Relaxed surfaces of InZr7C8Hf2Sb (P-6m2)

Miller indices refer to the conventional cell with roughly a = 3.3 Å, c = 58.8 Å. A slab's termination, or an adsorbate's site, needn't be the most stable one. Unless it was free, the lattice is the bulk crystal's, which may come from another functional.

A (0001) slab (16 C, 4 Hf, 2 In, 2 Sb and 14 Zr atoms), relaxed in r2SCAN with the first 33 atoms held:
38
Lattice="3.3347 0 0 -1.6673 2.8879 0 0 0 70.8028" pbc="T T F"
Zr 0 1.925 13.127
C 1.667 0.963 14.311
Zr 0 0 15.786
C 0 1.925 17.076
Zr 1.667 0.963 18.471
C 0 0 19.811
Hf 0 1.925 21.144
C 1.667 0.963 22.457
Zr 0 0 23.824
C 0 1.925 25.184
Hf 1.667 0.963 26.502
C 0 0 27.829
Zr 0 1.925 29.171
C 1.667 0.963 30.565
Zr 0 0 31.847
C 0 1.925 33.344
Zr 1.667 0.963 34.498
In 0 0 37.018
Zr 1.667 0.963 39.538
C 0 1.925 40.692
Zr 0 0 42.188
C 1.667 0.963 43.47
Zr 0 1.925 44.864
C 0 0 46.206
Hf 1.667 0.963 47.533
C 0 1.925 48.852
Zr 0 0 50.212
C 1.667 0.963 51.579
Hf 0 1.925 52.892
C 0 0 54.225
Zr 1.667 0.963 55.565
C 0 1.925 56.959
Zr 0 0 58.249
In 1.667 0.963 7.797
Sb 0 0 10.755
C 1.667 0.963 59.725
Zr 0 1.925 60.908
Sb 0 0 63.346

A (10-17) slab (64 C, 16 Hf, 8 In, 8 Sb and 56 Zr atoms), relaxed in r2SCAN with the first 76 atoms held:
152
Lattice="3.3347 0 0 1.6673 62.4007 0 0 0 28.9221" pbc="T T F"
C 1.667 5.886 11.795
Sb 1.667 23.932 11.869
Zr 3.335 21.354 12.004
In 3.335 27.302 12.006
Hf 1.667 12.835 12.139
Zr 3.335 4.305 12.271
C 1.667 19.923 12.532
C 3.335 11.281 12.625
Zr 3.335 52.831 12.608
Zr 1.667 55.651 12.556
C 1.667 2.674 12.73
Zr 1.667 44.305 12.741
Hf 3.335 47.151 12.698
Zr 1.667 49.988 12.651
Zr 1.667 38.617 12.828
Hf 3.335 41.457 12.783
Zr 1.667 32.938 12.918
Zr 3.335 35.765 12.869
Zr 3.335 18.215 12.964
Zr 1.667 9.676 13.093
Zr 3.335 1.149 13.226
C 1.667 16.683 13.457
C 3.335 8.077 13.563
C 3.335 61.822 13.651
Zr 3.335 15.052 13.916
Hf 1.667 6.518 14.046
Sb 1.667 30.049 13.964
C 1.667 48.094 14.038
C 3.335 50.995 14.014
C 1.667 53.935 14.003
C 1.667 42.388 14.119
C 3.335 45.28 14.092
C 3.335 33.746 14.212
C 1.667 36.674 14.198
C 3.335 39.573 14.173
Zr 1.667 60.419 14.188
In 3.335 57.723 14.283
C 1.667 13.472 14.393
C 3.335 4.951 14.527
Sb 3.335 22.996 14.602
Zr 1.667 20.419 14.736
In 1.667 26.367 14.738
Hf 3.335 11.899 14.872
Zr 1.667 3.369 15.003
C 3.335 18.987 15.264
Zr 1.667 51.896 15.34
Zr 3.335 54.715 15.288
C 1.667 10.345 15.357
Hf 1.667 46.215 15.43
Zr 3.335 49.052 15.384
C 3.335 1.738 15.462
Hf 1.667 40.522 15.515
Zr 3.335 43.369 15.473
Zr 1.667 34.83 15.601
Zr 3.335 37.681 15.56
Zr 1.667 17.28 15.697
Zr 3.335 32.002 15.65
Zr 3.335 8.74 15.825
Zr 1.667 0.214 15.958
C 3.335 15.747 16.189
C 1.667 7.142 16.295
C 1.667 60.887 16.384
Zr 1.667 14.116 16.648
Sb 3.335 29.113 16.696
C 1.667 50.059 16.746
C 3.335 53 16.735
Hf 3.335 5.582 16.779
C 1.667 44.344 16.824
C 3.335 47.159 16.77
C 1.667 32.81 16.945
C 3.335 35.738 16.93
C 1.667 38.637 16.905
C 3.335 41.452 16.851
Zr 3.335 59.483 16.921
In 1.667 56.787 17.015
C 3.335 12.537 17.125
Zr 3.335 19.933 7.669
C 1.667 18.545 7.986
Sb 1.667 32.04 8.37
Zr 3.335 16.849 8.601
C 3.335 52.767 8.848
C 1.667 56.003 8.812
C 3.335 47.068 8.945
C 1.667 15.318 8.969
Sb 3.335 24.801 9.089
C 3.335 41.406 9.055
Zr 1.667 22.31 9.256
In 1.667 28.577 9.428
Hf 3.335 13.748 9.539
C 3.335 20.816 9.744
Zr 1.667 53.856 9.662
Zr 3.335 56.654 9.787
C 1.667 12.192 9.915
Hf 1.667 47.961 10.005
Zr 3.335 51.087 10.039
Zr 3.335 39.623 10.133
Hf 1.667 42.263 10.1
Zr 3.335 45.315 10.095
Zr 3.335 33.795 10.154
Zr 1.667 36.578 10.241
Zr 1.667 19.159 10.285
Zr 3.335 10.606 10.454
C 3.335 17.569 10.714
C 1.667 8.994 10.868
C 3.335 0.139 11.113
Zr 1.667 15.991 11.235
Sb 3.335 31.023 11.161
C 1.667 46.184 11.33
C 3.335 49.032 11.264
C 1.667 51.903 11.266
C 3.335 54.941 11.324
Hf 3.335 7.46 11.422
C 1.667 34.697 11.44
C 3.335 37.565 11.356
C 1.667 40.482 11.41
C 3.335 43.351 11.376
Zr 3.335 61.402 11.397
In 1.667 58.677 11.615
C 3.335 14.381 11.657
In 3.335 24.934 17.239
C 1.667 4.043 17.26
Hf 1.667 10.961 17.496
Zr 3.335 19.434 17.501
Sb 1.667 22.069 17.472
Zr 3.335 2.433 17.688
C 1.667 18.27 17.79
Zr 3.335 51.082 17.931
C 3.335 9.429 18.049
Zr 1.667 53.828 18.007
Zr 1.667 42.344 18.103
Hf 3.335 45.404 18.104
Zr 1.667 48.045 18.057
C 1.667 0.864 18.209
Zr 1.667 36.603 18.153
Hf 3.335 39.7 18.192
Zr 1.667 7.815 18.464
Zr 1.667 31.081 18.454
Zr 3.335 33.862 18.541
Zr 1.667 61.676 18.63
C 3.335 6.235 19.001
C 1.667 46.268 19.147
C 1.667 40.596 19.243
C 3.335 60.029 19.191
Hf 1.667 4.678 19.381
C 3.335 31.741 19.442
C 1.667 34.966 19.384
In 3.335 55.936 19.627
Zr 1.667 58.578 19.647
C 3.335 3.122 19.948
Zr 1.667 1.585 20.327
C 1.667 62.314 20.953
Zr 3.335 60.92 21.253

A (1 0 -1 11) slab (80 C, 20 Hf, 10 In, 10 Sb and 70 Zr atoms), relaxed in r2SCAN with the first 65 atoms held:
190
Lattice="3.3347 0 0 1.6673 67.0398 0 0 0 27.5275" pbc="T T F"
Zr 3.335 15.42 11.529
C 3.335 47.952 11.544
In 3.335 27.818 11.641
Zr 3.335 64.241 11.564
C 1.667 13.784 11.741
Zr 1.667 58.435 11.718
Zr 3.335 40.216 11.753
C 1.667 50.738 11.949
Hf 3.335 12.154 11.958
C 1.667 10.542 12.183
Hf 1.667 43.026 12.172
C 1.667 35.184 12.325
Zr 3.335 8.882 12.383
C 3.335 53.603 12.398
C 1.667 7.228 12.586
Zr 3.335 45.842 12.595
Hf 3.335 5.611 12.809
C 3.335 38.076 12.788
C 1.667 56.506 12.867
C 1.667 3.986 13.028
Hf 1.667 48.657 13.016
Zr 3.335 2.348 13.24
Zr 1.667 20.582 13.213
C 1.667 40.94 13.236
C 1.667 0.664 13.427
Zr 3.335 51.463 13.433
C 3.335 19.083 13.5
Sb 3.335 23.147 13.5
Zr 1.667 33.23 13.46
Zr 1.667 17.328 13.648
C 3.335 43.726 13.642
Zr 1.667 66.119 13.667
In 3.335 60.198 13.76
C 3.335 64.345 13.806
C 3.335 15.736 13.885
Zr 3.335 36.027 13.872
Zr 1.667 54.276 13.853
Sb 1.667 30.209 14.021
Zr 1.667 14.052 14.072
C 1.667 46.584 14.087
Zr 1.667 62.873 14.107
In 1.667 26.45 14.184
C 3.335 12.416 14.285
Zr 1.667 38.847 14.296
Zr 3.335 57.066 14.262
Hf 1.667 10.786 14.501
C 3.335 49.369 14.493
C 3.335 9.173 14.726
Hf 3.335 41.657 14.715
Zr 1.667 7.513 14.926
C 3.335 33.816 14.868
C 1.667 52.235 14.941
C 3.335 5.859 15.129
Zr 1.667 44.474 15.138
C 1.667 36.707 15.331
Hf 1.667 4.242 15.352
C 3.335 55.138 15.41
C 3.335 2.618 15.571
Hf 3.335 47.288 15.559
Zr 1.667 0.98 15.783
Zr 3.335 19.213 15.756
C 3.335 39.571 15.779
Zr 3.335 31.861 16.003
Zr 1.667 50.095 15.976
C 1.667 66.336 15.97
Sb 3.335 25.195 6.411
C 1.667 9.542 7.641
Zr 3.335 48.384 7.713
Hf 3.335 8.21 7.835
C 1.667 6.599 7.996
Zr 1.667 23.171 8.027
C 3.335 40.66 7.989
C 1.667 59.018 7.978
Hf 1.667 51.274 8.138
Zr 3.335 5.031 8.263
C 1.667 3.381 8.385
C 3.335 21.747 8.372
Zr 1.667 35.913 8.41
C 1.667 43.737 8.43
Zr 3.335 54.151 8.513
In 1.667 26.772 8.568
Zr 3.335 1.83 8.651
Zr 1.667 20.008 8.679
Sb 1.667 33.099 8.742
C 3.335 46.644 8.685
In 3.335 62.945 8.722
C 1.667 0.085 8.76
C 3.335 18.452 8.804
Zr 3.335 38.805 8.879
C 1.667 49.293 8.931
Zr 1.667 57.118 8.851
Zr 3.335 59.818 8.924
Zr 1.667 65.692 8.98
Zr 1.667 16.77 9.084
Zr 1.667 41.6 9.062
C 3.335 15.159 9.225
C 3.335 52.055 9.319
Hf 1.667 13.524 9.53
Hf 3.335 44.394 9.589
C 3.335 11.987 9.687
C 3.335 36.492 9.694
Zr 1.667 10.285 9.77
C 1.667 54.883 9.768
C 3.335 8.575 10.049
Zr 1.667 47.142 10.1
C 1.667 39.398 10.243
Hf 1.667 6.974 10.325
C 3.335 57.829 10.287
C 3.335 5.338 10.489
Sb 1.667 24.533 10.642
Hf 3.335 49.983 10.582
Zr 1.667 3.707 10.74
Zr 3.335 21.956 10.652
C 3.335 42.326 10.747
C 3.335 2.036 10.875
C 1.667 20.434 10.924
Zr 3.335 34.557 10.926
Zr 1.667 52.862 10.97
Zr 1.667 0.438 11.133
Zr 3.335 18.695 11.139
C 1.667 45.125 11.131
In 1.667 61.563 11.16
C 1.667 65.722 11.232
C 1.667 17.08 11.317
Zr 3.335 55.694 11.322
Sb 3.335 31.532 11.422
Zr 1.667 37.366 11.363
Sb 1.667 21.785 15.946
C 1.667 17.714 16.066
Zr 3.335 15.968 16.184
C 1.667 42.354 16.176
Zr 3.335 64.723 16.158
C 1.667 14.364 16.44
Zr 1.667 34.612 16.397
Zr 3.335 52.941 16.374
In 1.667 58.811 16.357
C 1.667 63.009 16.378
Zr 3.335 12.701 16.583
C 3.335 45.204 16.57
Zr 3.335 61.49 16.648
Sb 3.335 28.767 16.685
Zr 3.335 37.473 16.736
C 1.667 11.057 16.832
Zr 1.667 55.723 16.818
Hf 3.335 9.454 16.987
In 3.335 25.573 17.005
C 1.667 48.012 16.991
Hf 1.667 40.368 17.192
C 1.667 7.817 17.271
Zr 3.335 6.176 17.391
C 1.667 32.465 17.454
C 3.335 50.898 17.499
Hf 3.335 2.808 17.801
C 1.667 4.502 17.777
Zr 3.335 43.113 17.816
C 3.335 35.43 17.971
Hf 1.667 45.953 18.023
C 1.667 1.259 18.088
C 1.667 53.82 18.094
Zr 1.667 66.624 18.202
Zr 1.667 17.757 18.336
C 1.667 38.23 18.42
C 3.335 16.293 18.546
C 3.335 64.97 18.523
C 3.335 40.848 18.582
Zr 1.667 63.413 18.614
Zr 1.667 14.571 18.659
In 1.667 23.114 18.69
Zr 3.335 48.721 18.679
Sb 3.335 20.224 18.796
Zr 1.667 30.488 18.809
Zr 1.667 51.512 18.843
C 3.335 12.986 18.922
Zr 3.335 33.183 18.876
C 1.667 43.969 18.911
C 3.335 61.62 18.939
Sb 1.667 27.376 19.002
In 3.335 57.571 18.961
Zr 1.667 11.357 19.051
Zr 1.667 36.179 19.196
Zr 1.667 60.225 19.171
C 3.335 9.685 19.325
C 3.335 46.556 19.302
Zr 3.335 54.528 19.266
Hf 1.667 8.179 19.426
Hf 3.335 39.115 19.554
C 3.335 6.44 19.787
C 3.335 31.288 19.766
C 1.667 49.673 19.755
Zr 1.667 5.032 19.873

A (1 0 -1 11) slab (80 C, 20 Hf, 10 In, 10 Sb and 70 Zr atoms), relaxed in r2SCAN with the first 66 atoms held:
190
Lattice="3.3347 0 0 1.6673 67.0398 0 0 0 27.5221" pbc="T T F"
C 3.335 6.942 11.54
Zr 3.335 51.592 11.517
Zr 1.667 33.374 11.552
C 3.335 43.895 11.748
Hf 1.667 5.312 11.756
C 3.335 3.699 11.981
Hf 3.335 36.184 11.97
C 3.335 28.342 12.124
Zr 1.667 2.039 12.181
C 1.667 46.761 12.196
C 3.335 0.386 12.384
Zr 1.667 39 12.393
C 1.667 31.233 12.586
Hf 3.335 65.808 12.607
C 3.335 49.664 12.665
Hf 3.335 41.815 12.814
C 1.667 64.184 12.826
Zr 3.335 13.74 13.011
C 3.335 34.097 13.034
Zr 3.335 62.546 13.038
Zr 1.667 44.621 13.231
C 1.667 60.862 13.225
C 1.667 12.241 13.298
Sb 1.667 16.304 13.298
Zr 3.335 26.387 13.258
Zr 3.335 10.486 13.447
C 1.667 36.884 13.44
Zr 3.335 59.277 13.465
In 1.667 53.355 13.559
C 1.667 57.503 13.604
C 1.667 8.894 13.683
Zr 1.667 29.185 13.67
Zr 3.335 47.434 13.652
Sb 3.335 23.366 13.819
Zr 3.335 7.21 13.87
C 3.335 39.741 13.885
Zr 3.335 56.031 13.905
In 3.335 19.607 13.982
C 1.667 5.573 14.083
Zr 3.335 32.005 14.095
Zr 1.667 50.224 14.06
Hf 3.335 3.943 14.299
C 1.667 42.527 14.291
C 1.667 2.331 14.524
Hf 1.667 34.815 14.514
Zr 3.335 0.671 14.724
C 1.667 26.974 14.667
C 3.335 45.393 14.74
Zr 3.335 37.631 14.936
C 3.335 66.057 14.928
C 3.335 29.865 15.129
C 1.667 48.295 15.208
Hf 1.667 64.44 15.15
Hf 1.667 40.446 15.357
C 3.335 62.815 15.369
Zr 1.667 12.371 15.554
C 1.667 32.729 15.577
Zr 1.667 61.177 15.581
C 3.335 10.873 15.841
Sb 3.335 14.936 15.841
Zr 1.667 25.019 15.801
Zr 3.335 43.253 15.774
C 3.335 59.493 15.768
Zr 1.667 9.117 15.99
C 3.335 35.515 15.983
Zr 1.667 57.908 16.009
Sb 1.667 18.04 5.879
Hf 1.667 1.265 7.698
Zr 3.335 16.286 7.764
C 1.667 33.881 7.807
C 3.335 52.169 7.776
C 1.667 66.931 7.762
Hf 3.335 44.339 7.97
Zr 3.335 65.178 8.073
C 1.667 14.874 8.167
Zr 3.335 29.131 8.189
C 1.667 63.61 8.185
In 1.667 19.692 8.287
C 3.335 38.693 8.252
C 1.667 39.362 8.324
Zr 1.667 47.28 8.331
Zr 3.335 13.154 8.487
Sb 3.335 26.325 8.459
In 1.667 56.111 8.522
Zr 3.335 62.016 8.452
C 1.667 11.59 8.614
Zr 1.667 31.966 8.6
C 1.667 60.294 8.564
Zr 3.335 50.272 8.657
Zr 1.667 52.974 8.72
In 3.335 22.993 8.751
Zr 3.335 58.851 8.777
Zr 3.335 9.928 8.907
Zr 3.335 34.614 8.939
C 3.335 42.596 8.942
C 1.667 8.285 9.039
C 1.667 45.221 9.104
Hf 3.335 6.711 9.347
C 1.667 5.069 9.475
C 1.667 29.673 9.513
C 3.335 48.026 9.548
Hf 1.667 37.561 9.579
Zr 3.335 3.499 9.707
Zr 3.335 40.428 9.712
C 1.667 1.748 9.764
C 3.335 32.608 10.007
Hf 3.335 0.112 10.138
C 1.667 50.984 10.082
Sb 3.335 17.802 10.328
Hf 1.667 43.127 10.345
C 3.335 65.541 10.269
Zr 1.667 15.138 10.439
C 1.667 35.511 10.461
Zr 1.667 63.896 10.538
C 3.335 13.609 10.725
Zr 1.667 27.728 10.71
C 3.335 62.237 10.673
Zr 3.335 45.998 10.789
Zr 1.667 11.862 10.944
Zr 1.667 60.645 10.922
C 3.335 38.226 10.961
In 3.335 54.735 10.955
C 3.335 58.893 11.032
C 3.335 10.242 11.128
Zr 3.335 30.54 11.13
Zr 1.667 48.853 11.123
Sb 1.667 24.726 11.272
C 1.667 41.106 11.29
Zr 1.667 8.594 11.374
Zr 1.667 57.434 11.358
In 3.335 51.972 16.148
C 3.335 7.514 16.238
Zr 3.335 27.774 16.199
Zr 1.667 46.107 16.162
C 3.335 56.172 16.181
Zr 1.667 5.85 16.382
C 1.667 38.349 16.395
Zr 1.667 54.649 16.45
Sb 1.667 21.925 16.469
C 3.335 4.211 16.625
Zr 1.667 30.606 16.559
Zr 3.335 48.888 16.615
Hf 1.667 2.595 16.784
C 3.335 41.154 16.789
In 1.667 18.758 16.856
Hf 3.335 33.484 16.948
C 3.335 0.976 17.048
C 3.335 25.622 17.248
Zr 3.335 66.352 17.206
C 1.667 44.078 17.276
Zr 1.667 36.331 17.425
C 1.667 64.704 17.467
Hf 3.335 63.06 17.743
C 1.667 28.571 17.764
Hf 3.335 39.083 17.947
C 3.335 46.988 17.905
C 1.667 61.355 17.872
Zr 3.335 59.813 18.027
Zr 3.335 10.908 18.127
C 3.335 31.411 18.202
C 1.667 9.45 18.347
C 1.667 58.084 18.325
Zr 3.335 56.566 18.435
Zr 3.335 7.717 18.464
In 3.335 16.303 18.547
Zr 1.667 41.888 18.471
Sb 1.667 13.376 18.623
Zr 3.335 23.639 18.595
C 1.667 34.177 18.595
Zr 3.335 44.686 18.62
C 1.667 6.148 18.729
Zr 1.667 26.331 18.679
C 1.667 54.764 18.735
Sb 3.335 20.534 18.83
C 3.335 36.83 18.844
In 1.667 50.735 18.756
Zr 3.335 4.488 18.853
Zr 3.335 29.321 19.019
Zr 3.335 53.374 18.97
C 1.667 2.877 19.119
C 1.667 39.764 19.092
Zr 1.667 47.71 19.064
Hf 3.335 1.274 19.234
Hf 1.667 32.188 19.39
C 3.335 42.866 19.549
C 3.335 66.785 19.54
C 1.667 24.432 19.556
Zr 1.667 65.092 19.727
Zr 3.335 35.084 19.809
C 3.335 63.733 19.855

A (1 0 -1 10) slab (64 C, 16 Hf, 8 In, 8 Sb and 56 Zr atoms), relaxed in r2SCAN with the first 58 atoms held:
152
Lattice="3.3347 0 0 0 65.7206 0 0 0 25.3893" pbc="T T F"
C 1.667 20.82 10.815
Zr 0 40.6 10.847
C 0 5.716 10.928
Sb 0 31.957 10.905
Zr 0 19.072 11.032
C 0 54.002 10.973
Zr 1.667 4.087 11.203
In 0 28.207 11.214
Hf 1.667 43.424 11.157
C 1.667 17.49 11.33
C 1.667 56.921 11.329
C 0 2.412 11.455
Zr 0 46.255 11.47
Zr 0 15.814 11.582
C 1.667 35.594 11.613
Zr 1.667 0.838 11.757
Hf 1.667 49.084 11.782
C 1.667 14.188 11.858
C 0 38.501 11.963
C 0 64.791 11.964
Hf 0 12.567 12.137
Zr 0 51.904 12.09
In 0 60.644 12.079
C 1.667 41.381 12.3
Zr 1.667 63.331 12.322
C 1.667 10.965 12.424
Zr 1.667 54.731 12.401
C 0 44.181 12.598
Zr 0 9.314 12.688
Zr 0 57.535 12.701
Zr 1.667 33.685 12.822
C 1.667 47.053 12.932
C 1.667 7.669 12.955
Zr 1.667 21.037 13.065
Zr 0 36.497 13.126
Hf 0 6.062 13.241
C 0 49.853 13.23
Sb 0 23.611 13.253
C 0 19.551 13.41
Zr 1.667 39.331 13.441
C 1.667 4.447 13.522
Sb 1.667 30.688 13.499
Zr 1.667 17.803 13.626
C 1.667 52.733 13.567
Zr 0 2.818 13.797
In 1.667 26.938 13.808
Hf 0 42.155 13.751
C 0 16.221 13.924
C 0 55.652 13.923
C 1.667 1.143 14.05
Zr 1.667 44.986 14.064
Zr 1.667 14.545 14.176
C 0 34.325 14.207
Hf 0 47.815 14.376
Zr 0 65.289 14.351
C 0 12.919 14.452
C 1.667 37.232 14.558
C 1.667 63.522 14.558
Sb 0 25.89 7.496
Zr 0 11.612 7.648
Zr 1.667 36.297 7.624
C 1.667 10.206 7.789
Zr 1.667 23.407 7.817
Sb 1.667 33.487 7.962
Zr 0 38.939 8.033
C 1.667 49.367 8.012
Hf 0 8.487 8.216
C 0 21.997 8.176
C 1.667 6.981 8.378
Zr 1.667 41.818 8.364
C 0 52.298 8.367
Zr 1.667 20.294 8.57
C 1.667 55.256 8.644
Zr 0 5.331 8.711
C 0 18.721 8.726
Hf 0 44.574 8.68
In 1.667 30.108 8.756
C 1.667 3.691 8.897
C 0 58.235 8.942
C 0 36.903 8.996
Zr 1.667 47.598 9.001
Zr 1.667 17.094 9.094
Hf 0 50.315 9.133
Zr 0 2.134 9.226
C 0 15.427 9.286
C 1.667 39.814 9.263
C 1.667 0.389 9.411
Zr 1.667 53.181 9.432
Hf 1.667 13.902 9.634
C 0 42.636 9.627
In 1.667 61.953 9.565
C 0 12.212 9.726
Zr 0 56.027 9.674
Zr 0 64.689 9.693
C 1.667 45.373 9.844
Zr 1.667 58.817 9.964
Zr 1.667 10.562 10.168
Zr 0 34.958 10.182
Sb 1.667 25.023 10.293
C 0 48.235 10.343
C 0 8.926 10.352
Zr 0 22.328 10.475
Zr 1.667 37.732 10.537
Hf 1.667 7.312 10.709
C 1.667 51.072 10.691
Zr 1.667 50.704 14.634
Hf 1.667 11.298 14.687
C 0 40.162 14.842
In 1.667 59.331 14.794
Zr 0 62.028 14.915
C 0 9.706 15.004
Zr 0 53.528 15.002
C 1.667 43.004 15.19
Zr 1.667 56.273 15.326
Zr 1.667 8.011 15.36
C 0 6.304 15.504
Zr 0 32.387 15.585
Hf 1.667 4.785 15.724
Zr 0 19.665 15.688
Sb 0 29.145 15.667
C 0 45.877 15.693
Zr 1.667 35.183 15.845
C 1.667 48.627 15.901
C 1.667 18.214 15.981
In 0 25.018 16.026
C 0 3.147 16.093
Sb 1.667 22.133 16.102
Zr 0 38.046 16.089
Zr 0 16.513 16.153
Zr 1.667 1.554 16.293
C 0 51.461 16.266
Hf 1.667 40.921 16.408
C 1.667 14.953 16.486
Zr 0 43.645 16.531
C 1.667 54.372 16.521
C 1.667 32.985 16.588
Zr 0 13.314 16.674
C 0 65.573 16.66
Hf 1.667 46.687 16.848
Zr 1.667 64.036 16.806
C 0 35.98 16.887
C 1.667 11.757 16.991
Zr 0 49.467 17.138
Hf 0 10.149 17.212
C 1.667 38.931 17.167
C 0 62.247 17.203
C 1.667 8.824 17.439
In 0 58.166 17.395
C 0 41.875 17.52
Zr 1.667 52.366 17.512
Zr 1.667 60.87 17.505
Zr 0 55.053 17.841

A (10-18) slab (64 C, 16 Hf, 8 In, 8 Sb and 56 Zr atoms), relaxed in r2SCAN with the first 82 atoms held:
152
Lattice="3.3347 0 0 0 63.3952 0 0 0 29.1528" pbc="T T F"
In 0 57.08 11.701
Zr 1.667 59.778 11.722
C 0 15.062 11.796
Hf 0 4.881 11.947
Zr 0 31.325 11.958
Zr 1.667 34.152 12.031
Zr 0 37.002 12.113
Zr 1.667 13.413 12.185
Hf 1.667 39.842 12.191
Zr 0 42.689 12.271
C 1.667 3.294 12.36
Hf 1.667 45.534 12.351
Zr 0 48.37 12.427
Zr 1.667 51.213 12.506
C 0 11.814 12.593
Zr 0 54.032 12.575
Zr 0 1.694 12.767
Sb 0 28.393 12.879
Hf 1.667 10.222 13.003
C 1.667 0.045 13.156
Zr 0 18.739 13.235
Sb 1.667 21.32 13.212
C 1.667 32.076 13.286
C 0 8.648 13.421
C 0 35.002 13.398
In 0 24.681 13.493
C 1.667 37.9 13.498
C 0 40.714 13.566
Zr 0 61.895 13.585
C 1.667 17.286 13.701
C 1.667 43.605 13.663
C 0 46.419 13.731
Zr 1.667 7.024 13.819
C 1.667 49.318 13.831
C 0 52.256 13.947
C 1.667 60.151 13.936
Zr 0 15.562 14.059
C 0 5.407 14.22
In 1.667 56.028 14.39
Zr 0 58.726 14.412
C 1.667 14.009 14.486
Hf 1.667 3.828 14.636
Zr 1.667 30.272 14.648
Zr 0 33.099 14.72
Zr 1.667 35.95 14.802
Zr 0 12.36 14.874
Hf 0 38.79 14.88
C 0 2.242 15.049
Zr 1.667 41.637 14.96
Hf 0 44.482 15.04
Zr 1.667 47.318 15.116
Zr 0 50.161 15.195
C 1.667 10.761 15.282
Zr 1.667 52.98 15.264
Zr 1.667 0.641 15.456
Sb 1.667 27.341 15.568
Hf 0 9.169 15.693
C 0 62.387 15.845
Zr 1.667 17.687 15.925
Sb 0 20.268 15.901
C 0 31.024 15.976
C 1.667 7.596 16.111
C 1.667 33.95 16.087
In 1.667 23.629 16.183
C 0 36.847 16.187
C 1.667 39.662 16.255
Zr 1.667 60.843 16.274
C 0 16.234 16.39
C 0 42.552 16.352
C 1.667 45.367 16.42
Zr 0 5.972 16.509
C 0 48.265 16.521
C 1.667 51.203 16.637
C 0 59.099 16.625
Zr 1.667 14.509 16.749
C 1.667 4.355 16.91
In 0 54.976 17.079
Zr 1.667 57.673 17.101
C 0 12.957 17.175
Hf 0 2.776 17.326
Zr 0 29.22 17.337
Zr 1.667 32.047 17.41
Sb 0 33.507 6.967
Sb 0 20.57 8.148
C 1.667 39.94 8.457
C 1.667 45.616 8.597
C 1.667 51.303 8.745
C 0 54.528 8.834
Zr 0 17.572 8.863
C 1.667 16.137 9.084
Zr 1.667 32.312 9.248
Zr 0 35.04 9.45
Zr 1.667 38.14 9.494
Hf 0 40.772 9.539
Zr 0 14.435 9.619
Zr 0 52.353 9.606
Zr 1.667 43.815 9.672
Hf 0 46.461 9.696
Zr 1.667 55.138 9.834
C 1.667 12.863 9.934
Zr 1.667 49.575 9.865
Sb 1.667 29.531 10.043
In 1.667 22.945 10.3
Hf 0 11.266 10.436
Zr 1.667 19.802 10.597
C 0 33.127 10.593
C 1.667 36.042 10.556
C 1.667 9.688 10.749
In 0 25.841 10.652
C 0 38.939 10.783
C 1.667 41.796 10.863
C 0 44.628 10.942
C 0 18.305 10.997
C 1.667 47.474 11
C 0 50.341 11.126
Zr 0 8.086 11.214
C 1.667 53.373 11.313
Zr 1.667 16.636 11.432
C 0 60.923 11.445
C 1.667 6.435 11.525
Zr 0 34.778 17.348
Zr 1.667 11.332 17.495
Hf 1.667 37.856 17.521
Zr 0 40.5 17.544
C 1.667 1.218 17.74
Hf 1.667 43.556 17.677
Zr 0 46.197 17.743
Zr 1.667 49.236 17.748
C 0 9.712 17.942
Zr 0 51.976 17.943
Zr 0 62.986 18.099
Hf 1.667 8.134 18.267
C 1.667 29.847 18.347
C 0 33.043 18.423
Zr 0 16.606 18.644
Sb 1.667 19.301 18.574
C 0 38.706 18.611
C 1.667 61.397 18.552
C 0 6.568 18.757
C 0 44.375 18.756
C 1.667 15.422 18.869
Zr 0 59.791 18.903
Zr 1.667 4.94 19.104
C 1.667 58.122 19.394
C 0 3.334 19.573
In 1.667 54.014 19.652
Zr 0 56.653 19.787
Hf 1.667 1.763 19.887
C 0 0.183 20.385
Zr 1.667 62.026 20.699
C 0 60.329 21.253
Zr 1.667 58.924 21.492
